Relaxed point defects in MgSiO3 (C2221)

Each is one defect in a periodic cell, named by the atoms that it adds and removes. Nearby atoms may have rearranged, and its site needn't be the most stable one. Unless it was free, the lattice is the bulk crystal's, which may come from another functional.

One interstitial He atom (HeMg4O12Si4), relaxed in r2SCAN with the lattice free:
21
Lattice="2.5869 -5.6043 0.0046 5.1862 0.0019 4.5435 -10.3573 -0.0043 -0.0172" pbc="T T T"
O -7.074 -5.56 0.011
O -1.859 -5.586 0.023
O -3.633 -3.705 0.346
O 1.529 -3.684 0.363
Si -2.587 -4.639 1.154
Si 2.55 -4.638 1.175
Mg -5.194 -2.843 1.161
Mg -0.021 -2.802 1.158
He -7.783 -0.615 1.156
O -1.561 -3.685 1.959
O 3.594 -3.703 1.986
O 1.818 -5.584 2.307
O -3.32 -5.549 2.304
O -4.16 -1.854 2.616
O 1.009 -1.859 2.625
Mg -2.599 -2.735 3.424
Mg 2.57 -2.717 3.439
Si -5.191 -0.899 3.42
Si -0.016 -0.912 3.435
O -1.036 -1.871 4.243
O 4.126 -1.838 4.24
